Relaxed structures: R-3c LaAlO3(10-14) on Fd-3m La2Zr2O7(110)

2 cells of LaAlO3(10-14) on 1 of La2Zr2O7(110), with [20-2-1] along [1-10]; the film is strained by +0.9% and +0.8% in the plane and −0.3% along its normal. The learned potential PET-MAD placed the film on the substrate, for up to three pairs of terminations. DFT then relaxed up to 6 Å on each side of the interface, with the rest of the substrate held and the rest of the film rigid, and the same atoms of each slab alone.

The interface (28 Al, 48 La, 154 O and 20 Zr atoms), relaxed in r2SCAN+rVV10:
250
Lattice="7.6252 0 0 0 10.7837 0 0 0 53.76" pbc="T T F"
O 1.7 8.136 7.242
O 5.925 8.134 7.248
La 3.809 9.623 7.47
Zr 0 9.255 7.568
O 1.493 0.008 7.795
O 6.132 0.007 7.794
O 3.814 0.68 9.115
La 1.927 6.744 9.248
La 5.697 6.744 9.242
O 0 2.134 9.336
O 3.813 5.228 9.325
O 3.81 8.34 9.281
Zr 1.81 1.202 9.411
Zr 5.815 1.199 9.41
O 0 5.549 9.394
O 0.003 8.571 9.401
O 2.254 2.711 10.787
O 5.368 2.712 10.783
O 1.597 10.747 10.933
O 6.027 10.748 10.935
Zr 3.811 4.118 11.094
La 7.624 4.053 11.088
La 3.812 9.314 11.323
Zr 0 9.361 11.314
O 2.242 5.39 11.597
O 5.381 5.387 11.603
O 1.597 8.108 11.575
O 6.028 8.105 11.571
O 3.813 0 13.133
La 1.906 1.348 13.133
La 5.719 1.348 13.133
O 0 2.696 13.133
O 3.813 3.158 13.133
O 0 5.854 13.133
Zr 1.906 6.74 13.133
Zr 5.719 6.74 13.133
O 3.813 7.626 13.133
O 0 10.322 13.133
O 2.233 5.392 14.712
O 5.392 5.392 14.712
O 1.579 8.088 14.712
O 6.046 8.088 14.712
La 0 4.044 15.039
Zr 3.813 4.044 15.039
Zr 0 9.436 15.039
La 3.813 9.436 15.039
O 1.579 0 15.366
O 6.046 0 15.366
O 2.233 2.696 15.366
O 5.392 2.696 15.366
O 3.813 0.462 16.945
Zr 1.906 1.348 16.945
Zr 5.719 1.348 16.945
O 0 2.234 16.945
O 3.813 4.93 16.945
O 0 5.392 16.945
La 1.906 6.74 16.945
La 5.719 6.74 16.945
O 3.813 8.088 16.945
O 0 8.55 16.945
O 1.579 0 18.525
O 6.046 0 18.525
O 2.233 2.696 18.525
O 5.392 2.696 18.525
La 0 4.044 18.852
Zr 3.813 4.044 18.852
Zr 0 9.436 18.852
La 3.813 9.436 18.852
O 2.233 5.392 19.179
O 5.392 5.392 19.179
O 1.579 8.088 19.179
O 6.046 8.088 19.179
O 3.813 0 20.758
La 1.906 1.348 20.758
La 5.719 1.348 20.758
O 0 2.696 20.758
O 3.813 3.158 20.758
O 0 5.854 20.758
Zr 1.906 6.74 20.758
Zr 5.719 6.74 20.758
O 3.813 7.626 20.758
O 0 10.322 20.758
O 2.254 5.417 22.319
O 5.375 5.413 22.317
O 1.58 8.114 22.306
O 6.047 8.113 22.305
La 3.815 9.261 22.528
Zr 0.001 9.368 22.643
Zr 3.814 4.115 22.785
La 7.62 4.085 22.759
O 2.202 2.737 23.02
O 5.417 2.73 23.025
O 1.644 10.76 22.996
O 5.979 10.755 22.997
Zr 1.813 1.303 24.462
Zr 5.807 1.29 24.471
O 0.001 5.507 24.523
O 7.624 8.486 24.529
O 7.62 2.193 24.614
O 3.816 5.16 24.574
O 3.818 8.239 24.563
La 1.933 6.691 24.666
La 5.699 6.693 24.671
O 3.808 1.094 24.967
O 1.498 10.732 25.981
O 6.116 10.722 25.993
La 3.781 9.744 26.311
Zr 0.009 9.319 26.399
O 1.729 8.023 26.826
O 5.934 7.993 26.857
O 0.033 9.471 28.446
O 0.026 3.778 28.482
O 3.821 3.789 28.531
O 3.805 9.378 28.554
La 5.755 8.136 29.24
La 1.898 8.104 29.276
La 5.742 2.829 29.415
O 1.919 5.574 29.418
O 1.935 0.306 29.488
La 1.921 2.822 29.471
O 5.739 5.447 29.494
O 5.727 0.136 29.551
Al 0.032 5.256 29.564
Al 3.816 5.283 29.593
Al 0.036 10.765 29.683
Al 3.814 10.761 29.735
O 3.867 6.958 30.501
O 7.601 6.88 30.589
O 7.592 1.484 30.748
O 3.882 1.56 30.68
O 0.107 4.202 31.008
O 0.126 9.571 30.983
O 3.746 4.28 31.088
O 3.737 9.669 31.123
Al 0.021 8.149 32.139
Al 3.825 8.133 32.146
O 5.733 8.209 32.149
La 5.754 0.045 32.202
La 1.904 0.071 32.248
O 1.924 2.621 32.205
Al 0.015 2.768 32.191
Al 3.831 2.751 32.189
O 5.734 2.861 32.17
La 1.906 5.471 32.224
La 5.759 5.468 32.167
O 1.925 7.976 32.199
O 3.928 1.275 33.4
O 3.927 6.654 33.357
O 7.541 1.4 33.514
O 0.097 4.091 33.533
O 7.542 6.778 33.474
O 0.09 9.48 33.519
O 3.748 3.958 33.657
O 3.755 9.338 33.66
Al 0.013 0.046 34.847
Al 3.826 0.046 34.847
O 1.916 0.182 34.832
La 1.916 2.741 34.847
La 5.729 2.74 34.846
Al 0.013 5.438 34.847
Al 3.826 5.438 34.847
O 1.916 5.574 34.832
La 1.916 8.133 34.847
La 5.729 8.132 34.846
O 5.735 5.303 34.858
O 5.735 10.695 34.858
O 3.909 1.474 36.096
O 0.119 4.008 36.098
O 3.909 6.865 36.096
O 0.119 9.4 36.098
O 7.551 1.316 36.259
O 3.719 4.174 36.26
O 7.551 6.708 36.259
O 3.719 9.565 36.26
La 1.909 0.044 37.509
La 5.721 0.045 37.51
O 1.915 2.607 37.521
Al 0.006 2.742 37.509
Al 3.818 2.742 37.509
O 5.721 2.878 37.495
La 1.909 5.436 37.509
La 5.721 5.437 37.51
O 1.915 7.999 37.521
Al 0.006 8.134 37.509
Al 3.818 8.134 37.509
O 5.721 8.27 37.495
O 3.924 1.312 38.76
O 0.089 4.17 38.759
O 3.924 6.704 38.76
O 0.089 9.561 38.759
O 7.524 1.478 38.922
O 3.731 4.012 38.921
O 7.524 6.87 38.922
O 3.731 9.403 38.921
Al 3.811 0.046 40.172
Al 7.624 0.046 40.172
O 1.901 0.182 40.158
La 1.902 2.741 40.172
La 5.715 2.74 40.171
O 5.721 5.303 40.183
Al 3.811 5.438 40.172
Al 7.624 5.438 40.172
O 1.901 5.574 40.158
La 1.902 8.133 40.172
La 5.715 8.132 40.171
O 5.721 10.695 40.183
O 0.089 3.958 41.364
O 0.089 9.35 41.364
O 3.893 1.406 41.494
O 3.72 4.095 41.49
O 3.893 6.798 41.494
O 3.72 9.487 41.49
O 7.537 1.281 41.619
O 7.537 6.673 41.619
La 1.916 0.075 42.794
La 5.686 0.079 42.84
O 1.9 2.612 42.83
Al 7.623 2.737 42.837
Al 3.804 2.75 42.835
O 5.715 2.834 42.848
La 1.916 5.467 42.794
La 5.686 5.471 42.84
O 1.9 8.004 42.83
Al 3.804 8.142 42.835
Al 7.623 8.129 42.837
O 5.715 8.226 42.848
O 0.073 4.247 43.932
O 0.073 9.639 43.932
O 3.723 4.167 44.015
O 3.723 9.559 44.015
O 3.86 1.431 44.28
O 3.86 6.823 44.28
O 7.57 1.503 44.376
O 7.57 6.895 44.376
Al 0.01 5.294 45.407
Al 3.792 5.27 45.434
Al 0.01 10.686 45.407
Al 3.792 10.662 45.434
O 5.703 0.088 45.534
La 1.903 2.812 45.532
O 5.703 5.48 45.534
La 1.903 8.204 45.532
O 1.91 0.231 45.586
La 5.707 2.845 45.571
O 1.91 5.623 45.586
La 5.707 8.237 45.571
O 0.01 3.797 46.473
O 3.79 3.778 46.528
O 0.01 9.189 46.473
O 3.79 9.17 46.528

The strained slab of R-3c LaAlO3(10-14) alone (28 Al, 28 La and 84 O atoms), relaxed in r2SCAN+rVV10:
140
Lattice="7.6252 0 0 0 10.7837 0 0 0 32" pbc="T T F"
O 0.032 3.757 6.98
O 3.818 3.771 7.033
O 0.032 9.149 6.98
O 3.818 9.163 7.033
O 1.918 0.202 7.912
La 5.744 2.794 7.91
O 1.918 5.594 7.912
La 5.744 8.186 7.909
O 5.745 0.062 7.978
La 1.922 2.769 7.953
O 5.745 5.454 7.977
La 1.922 8.161 7.954
Al 0.038 5.235 8.07
Al 3.813 5.257 8.095
Al 0.038 10.627 8.07
Al 3.813 10.649 8.095
O 3.876 1.473 9.12
O 3.876 6.865 9.12
O 7.599 1.412 9.198
O 7.599 6.804 9.198
O 0.115 4.147 9.491
O 0.116 9.539 9.491
O 3.741 4.219 9.57
O 3.741 9.611 9.57
O 5.733 2.808 10.629
O 5.733 8.2 10.628
La 5.757 0.047 10.656
La 1.91 0.05 10.707
O 1.927 2.577 10.68
Al 0.019 2.725 10.665
Al 3.83 2.709 10.664
La 1.91 5.442 10.707
La 5.757 5.439 10.656
O 1.927 7.968 10.681
Al 0.019 8.117 10.665
Al 3.83 8.101 10.664
O 3.93 1.249 11.879
O 3.931 6.64 11.879
O 7.54 1.371 11.994
O 0.095 4.06 12.017
O 7.54 6.763 11.994
O 0.095 9.452 12.017
O 3.753 3.928 12.14
O 3.754 9.32 12.14
Al 0.015 0.021 13.336
Al 3.827 0.02 13.336
O 1.918 0.156 13.322
La 1.918 2.715 13.337
La 5.731 2.714 13.336
O 5.737 5.277 13.348
Al 0.015 5.412 13.336
Al 3.827 5.412 13.336
O 1.918 5.548 13.322
La 1.918 8.107 13.337
La 5.731 8.106 13.336
O 5.737 10.669 13.348
O 3.911 1.448 14.586
O 0.12 3.982 14.587
O 3.911 6.84 14.586
O 0.12 9.374 14.587
O 7.552 1.29 14.749
O 3.72 4.148 14.75
O 7.552 6.682 14.749
O 3.72 9.54 14.75
La 1.911 0.018 15.999
La 5.723 0.019 15.999
O 1.917 2.581 16.011
Al 0.007 2.716 15.999
Al 3.82 2.716 15.999
O 5.723 2.852 15.985
La 1.911 5.41 15.999
La 5.723 5.411 15.999
O 1.917 7.973 16.011
Al 0.007 8.108 15.999
Al 3.82 8.108 15.999
O 5.723 8.244 15.985
O 3.926 1.286 17.25
O 0.091 4.144 17.249
O 3.926 6.678 17.25
O 0.091 9.536 17.249
O 7.526 1.452 17.412
O 3.733 3.986 17.411
O 7.526 6.844 17.412
O 3.733 9.378 17.411
O 1.903 0.156 18.647
O 1.903 5.548 18.647
Al 0 0.021 18.662
Al 3.813 0.02 18.662
La 1.903 2.715 18.662
La 5.716 2.714 18.661
O 5.722 5.277 18.673
Al 0 5.412 18.662
Al 3.813 5.412 18.662
La 1.903 8.107 18.662
La 5.716 8.106 18.661
O 5.722 10.669 18.673
O 0.09 3.933 19.854
O 0.09 9.325 19.854
O 3.895 1.38 19.984
O 3.721 4.069 19.979
O 3.895 6.772 19.984
O 3.721 9.461 19.979
O 7.539 1.255 20.108
O 7.539 6.647 20.108
La 1.918 0.049 21.284
La 5.688 0.053 21.33
O 1.901 2.586 21.32
Al 0 2.711 21.326
Al 3.806 2.724 21.325
O 5.717 2.808 21.338
La 1.918 5.441 21.284
La 5.688 5.445 21.33
O 1.901 7.978 21.32
Al 0 8.103 21.326
Al 3.806 8.116 21.325
O 5.717 8.2 21.338
O 0.074 4.221 22.421
O 0.074 9.613 22.421
O 3.725 4.141 22.505
O 3.725 9.533 22.505
O 3.862 1.406 22.77
O 3.862 6.798 22.77
O 7.571 1.477 22.866
O 7.571 6.869 22.866
Al 3.793 5.244 23.924
Al 0.011 5.268 23.896
Al 3.793 10.636 23.924
Al 0.011 10.66 23.896
O 5.705 0.062 24.024
La 1.905 2.787 24.022
O 5.705 5.454 24.024
La 1.905 8.178 24.022
O 1.912 0.205 24.076
La 5.709 2.819 24.061
O 1.912 5.597 24.076
La 5.709 8.211 24.061
O 0.012 3.771 24.962
O 3.791 3.752 25.018
O 3.791 9.144 25.018
O 0.012 9.163 24.962

The interface (28 Al, 48 La, 154 O and 20 Zr atoms), relaxed in r2SCAN+rVV10:
250
Lattice="7.6252 0 0 0 10.7837 0 0 0 53.76" pbc="T T F"
O 1.7 8.136 7.358
O 5.925 8.134 7.363
La 3.809 9.623 7.586
Zr 0 9.255 7.683
O 1.493 0.008 7.91
O 6.132 0.007 7.909
O 3.814 0.68 9.231
O 3.813 5.228 9.441
La 1.927 6.744 9.363
La 5.697 6.744 9.358
O 3.81 8.34 9.397
Zr 1.81 1.202 9.527
Zr 5.815 1.199 9.526
O 0 2.134 9.452
O 0 5.549 9.51
O 0.003 8.571 9.516
O 2.254 2.711 10.903
O 5.368 2.712 10.899
O 1.597 10.747 11.049
O 6.027 10.748 11.05
Zr 3.811 4.118 11.209
La 7.624 4.053 11.204
La 3.812 9.314 11.439
Zr 0 9.361 11.429
O 2.242 5.39 11.713
O 5.381 5.387 11.718
O 1.597 8.108 11.691
O 6.028 8.105 11.687
O 3.813 0 13.248
La 1.906 1.348 13.248
La 5.719 1.348 13.248
O 0 2.696 13.248
O 3.813 3.158 13.248
O 0 5.854 13.248
Zr 1.906 6.74 13.248
Zr 5.719 6.74 13.248
O 3.813 7.626 13.248
O 0 10.322 13.248
O 2.233 5.392 14.828
O 5.392 5.392 14.828
O 1.579 8.088 14.828
O 6.046 8.088 14.828
La 0 4.044 15.155
Zr 3.813 4.044 15.155
Zr 0 9.436 15.155
La 3.813 9.436 15.155
O 1.579 0 15.482
O 6.046 0 15.482
O 2.233 2.696 15.482
O 5.392 2.696 15.482
O 3.813 0.462 17.061
Zr 1.906 1.348 17.061
Zr 5.719 1.348 17.061
O 0 2.234 17.061
O 3.813 4.93 17.061
O 0 5.392 17.061
La 1.906 6.74 17.061
La 5.719 6.74 17.061
O 3.813 8.088 17.061
O 0 8.55 17.061
O 1.579 0 18.641
O 6.046 0 18.641
O 2.233 2.696 18.641
O 5.392 2.696 18.641
La 0 4.044 18.967
Zr 3.813 4.044 18.967
Zr 0 9.436 18.967
La 3.813 9.436 18.967
O 2.233 5.392 19.294
O 5.392 5.392 19.294
O 1.579 8.088 19.294
O 6.046 8.088 19.294
O 3.813 0 20.874
La 1.906 1.348 20.874
La 5.719 1.348 20.874
O 0 2.696 20.874
O 3.813 3.158 20.874
O 0 5.854 20.874
Zr 1.906 6.74 20.874
Zr 5.719 6.74 20.874
O 3.813 7.626 20.874
O 0 10.322 20.874
O 2.237 5.389 22.43
O 5.393 5.379 22.422
O 1.596 8.078 22.471
O 6.033 8.077 22.472
Zr 0.001 9.35 22.707
La 3.815 9.368 22.733
La 7.619 4.03 22.91
Zr 3.815 4.131 22.921
O 1.597 10.759 23.017
O 6.033 10.756 23.035
O 2.247 2.735 23.236
O 5.367 2.725 23.262
Zr 1.844 1.189 24.544
O 3.811 0.531 24.617
Zr 5.779 1.175 24.573
O 0.003 5.529 24.588
O 0.01 8.74 24.648
O 7.623 2.047 24.698
O 3.816 5.231 24.704
La 1.907 6.73 24.716
La 5.731 6.741 24.725
O 3.814 8.236 24.748
O 1.68 10.776 26.2
O 5.937 10.766 26.253
La 3.749 9.573 26.54
Zr 0.003 9.373 26.576
O 6.221 7.91 26.903
O 1.54 8.004 26.914
O 0.11 5.53 28.35
O 3.909 2.192 28.398
O 3.9 8.002 28.39
O 0.08 10.634 28.368
La 1.978 6.731 29.061
La 5.877 6.745 29.06
La 2.019 1.225 29.349
La 5.842 1.22 29.295
O 5.835 3.841 29.337
O 2.026 3.914 29.35
Al 3.928 3.737 29.475
Al 0.112 4.13 29.474
O 5.817 9.32 29.608
O 2.059 9.448 29.592
Al 3.935 9.205 29.721
Al 0.12 9.457 29.691
O 3.962 5.466 30.338
O 0.135 2.409 30.393
O 0.166 7.787 30.427
O 3.983 0.106 30.505
O 3.896 2.789 31.002
O 0.08 5.079 30.996
O 3.878 8.165 31.101
O 0.071 10.522 31.073
O 2.019 1.188 32.047
Al 3.924 6.62 32.041
Al 0.109 1.251 32.1
Al 3.93 1.281 32.086
O 5.837 1.347 32.087
La 2.027 3.982 32.077
La 5.839 3.958 32.076
O 2.015 6.548 32.092
Al 0.114 6.604 32.051
O 5.838 6.707 32.083
La 2.029 9.335 32.18
La 5.83 9.304 32.177
O 3.988 5.145 33.24
O 0.191 2.74 33.256
O 0.177 8.123 33.266
O 3.979 10.56 33.282
O 0.051 0.057 33.596
O 3.838 2.447 33.577
O 0.039 5.436 33.57
O 3.849 7.833 33.596
O 5.822 3.81 34.745
O 5.822 9.202 34.745
La 2.011 1.252 34.759
La 5.823 1.251 34.76
Al 0.107 3.946 34.76
Al 3.92 3.946 34.76
O 2.016 4.081 34.771
La 2.011 6.644 34.759
La 5.823 6.643 34.76
Al 0.107 9.338 34.76
Al 3.92 9.337 34.76
O 2.016 9.473 34.771
O 0.19 2.518 36.009
O 4.025 5.376 36.011
O 0.19 7.91 36.009
O 4.025 10.768 36.011
O 3.832 2.676 36.172
O 0 5.21 36.173
O 3.832 8.068 36.172
O 0 10.602 36.173
O 2.003 1.114 37.408
Al 0.1 1.25 37.422
Al 3.912 1.25 37.422
O 5.822 1.385 37.434
La 2.003 3.947 37.423
La 5.816 3.948 37.422
O 2.003 6.506 37.408
Al 0.1 6.641 37.422
Al 3.912 6.642 37.422
O 5.822 6.777 37.434
La 2.003 9.339 37.423
La 5.816 9.339 37.422
O 0.205 2.68 38.673
O 3.996 5.214 38.672
O 0.205 8.072 38.673
O 3.996 10.606 38.672
O 3.806 2.514 38.836
O 0.012 5.372 38.834
O 3.806 7.906 38.836
O 0.012 10.764 38.834
La 1.996 1.252 40.084
La 5.808 1.251 40.086
O 5.808 3.81 40.071
Al 0.092 3.946 40.085
Al 3.905 3.946 40.085
O 2.002 4.081 40.096
La 1.996 6.644 40.084
La 5.808 6.643 40.086
O 5.808 9.202 40.071
Al 0.092 9.338 40.085
Al 3.905 9.337 40.085
O 2.002 9.473 40.096
O 3.983 0.047 41.263
O 0.154 2.451 41.261
O 3.983 5.439 41.263
O 0.154 7.843 41.261
O 3.842 2.726 41.555
O 0.018 5.165 41.554
O 3.842 8.118 41.555
O 0.018 10.556 41.554
Al 0.086 1.249 42.749
O 1.991 1.176 42.75
Al 3.9 1.251 42.749
La 5.796 3.94 42.732
La 1.985 3.956 42.73
Al 0.086 6.641 42.749
O 1.991 6.568 42.75
Al 3.9 6.643 42.749
La 1.985 9.347 42.73
La 5.796 9.332 42.732
O 5.804 1.323 42.765
O 5.804 6.715 42.765
O 0.127 2.755 43.813
O 3.93 5.136 43.814
O 0.127 8.147 43.813
O 3.93 10.528 43.814
O 0.053 0.018 44.34
O 3.86 2.484 44.34
O 0.053 5.409 44.34
O 3.86 7.875 44.34
Al 0.085 3.732 45.323
Al 3.895 4.16 45.325
Al 0.085 9.123 45.323
Al 3.895 9.552 45.325
O 5.796 3.91 45.425
O 1.983 3.982 45.433
O 5.796 9.302 45.425
O 1.983 9.374 45.433
La 1.982 1.244 45.474
La 5.794 1.26 45.471
La 1.982 6.635 45.474
La 5.794 6.652 45.471
O 3.906 0.239 46.407
O 0.091 2.259 46.405
O 3.906 5.631 46.407
O 0.091 7.651 46.405

The strained slab of R-3c LaAlO3(10-14) alone (28 Al, 28 La and 84 O atoms), relaxed in r2SCAN+rVV10:
140
Lattice="7.6252 0 0 0 10.7837 0 0 0 32" pbc="T T F"
O 0.116 0.234 7.01
O 3.927 2.276 7.009
O 0.116 5.626 7.01
O 3.926 7.668 7.009
La 2.038 1.248 7.931
La 5.851 1.262 7.929
La 2.038 6.64 7.931
La 5.851 6.653 7.928
O 5.848 3.917 7.987
O 2.035 3.984 7.995
O 5.848 9.308 7.987
O 2.035 9.376 7.995
Al 3.938 3.736 8.091
Al 0.122 4.165 8.091
Al 3.938 9.128 8.091
Al 0.122 9.557 8.091
O 3.973 0.026 9.062
O 0.154 2.483 9.063
O 3.973 5.418 9.062
O 0.154 7.875 9.063
O 3.904 2.765 9.601
O 0.083 5.136 9.602
O 3.904 8.157 9.601
O 0.083 10.527 9.602
O 2.027 1.179 10.64
O 2.027 6.571 10.64
Al 0.121 1.253 10.666
Al 3.932 1.256 10.666
O 5.84 1.329 10.655
La 5.845 3.943 10.683
La 2.034 3.959 10.681
Al 0.121 6.644 10.666
Al 3.932 6.648 10.666
O 5.84 6.721 10.655
La 5.845 9.335 10.683
La 2.034 9.351 10.681
O 0.192 2.735 11.854
O 3.992 5.165 11.853
O 0.192 8.127 11.854
O 3.992 10.557 11.853
O 0.053 0.056 12.157
O 3.85 2.452 12.155
O 0.052 5.448 12.157
O 3.85 7.844 12.155
La 2.018 1.255 13.337
La 5.83 1.254 13.338
O 5.83 3.813 13.323
Al 0.114 3.95 13.338
Al 3.927 3.949 13.338
O 2.024 4.085 13.349
La 2.018 6.647 13.337
La 5.83 6.646 13.338
O 5.83 9.205 13.323
Al 0.114 9.341 13.338
Al 3.927 9.341 13.338
O 2.024 9.476 13.349
O 0.198 2.522 14.587
O 4.033 5.379 14.589
O 0.198 7.914 14.587
O 4.033 10.771 14.589
O 3.839 2.68 14.75
O 3.839 8.072 14.75
O 0.008 5.214 14.751
O 0.008 10.606 14.751
O 2.01 1.117 15.986
Al 0.107 1.253 16
Al 3.92 1.254 16
O 5.829 1.389 16.012
La 2.01 3.95 16.001
La 5.823 3.951 16
O 2.01 6.509 15.986
Al 0.107 6.645 16
Al 3.92 6.646 16
O 5.829 6.78 16.012
La 2.01 9.342 16.001
La 5.823 9.343 16
O 4.003 5.218 17.25
O 4.003 10.61 17.25
O 0.213 2.683 17.251
O 0.213 8.075 17.251
O 3.813 2.518 17.413
O 0.02 5.376 17.412
O 3.813 7.91 17.413
O 0.02 10.767 17.412
O 5.815 3.813 18.649
O 5.815 9.205 18.649
La 2.003 1.255 18.662
La 5.816 1.254 18.663
Al 0.1 3.95 18.663
Al 3.913 3.949 18.663
O 2.009 4.085 18.674
La 2.003 6.647 18.662
La 5.816 6.646 18.663
Al 0.1 9.341 18.663
Al 3.913 9.341 18.663
O 2.009 9.476 18.674
O 3.99 0.05 19.841
O 0.161 2.454 19.839
O 3.99 5.442 19.841
O 0.161 7.846 19.839
O 3.85 2.729 20.133
O 0.025 5.168 20.131
O 3.85 8.121 20.133
O 0.025 10.56 20.131
O 1.998 1.179 21.328
Al 0.093 1.252 21.327
Al 3.907 1.254 21.327
O 5.812 1.327 21.343
La 5.803 3.943 21.31
La 1.993 3.959 21.308
Al 0.093 6.644 21.327
O 1.998 6.571 21.328
Al 3.907 6.646 21.327
O 5.812 6.719 21.343
La 5.803 9.335 21.31
La 1.993 9.351 21.308
O 0.134 2.758 22.391
O 3.937 5.139 22.392
O 0.134 8.15 22.391
O 3.937 10.531 22.392
O 0.06 0.021 22.918
O 3.867 2.487 22.918
O 0.06 5.413 22.918
O 3.867 7.879 22.918
Al 0.093 3.735 23.901
Al 3.902 4.164 23.903
Al 0.093 9.127 23.901
Al 3.902 9.556 23.903
La 5.801 1.263 24.049
O 5.804 3.914 24.003
O 1.99 3.985 24.011
La 5.801 6.655 24.049
O 5.804 9.306 24.003
O 1.99 9.377 24.011
La 1.989 1.247 24.052
La 1.989 6.639 24.052
O 3.914 0.242 24.985
O 0.099 2.262 24.983
O 3.914 5.634 24.985
O 0.099 7.654 24.983
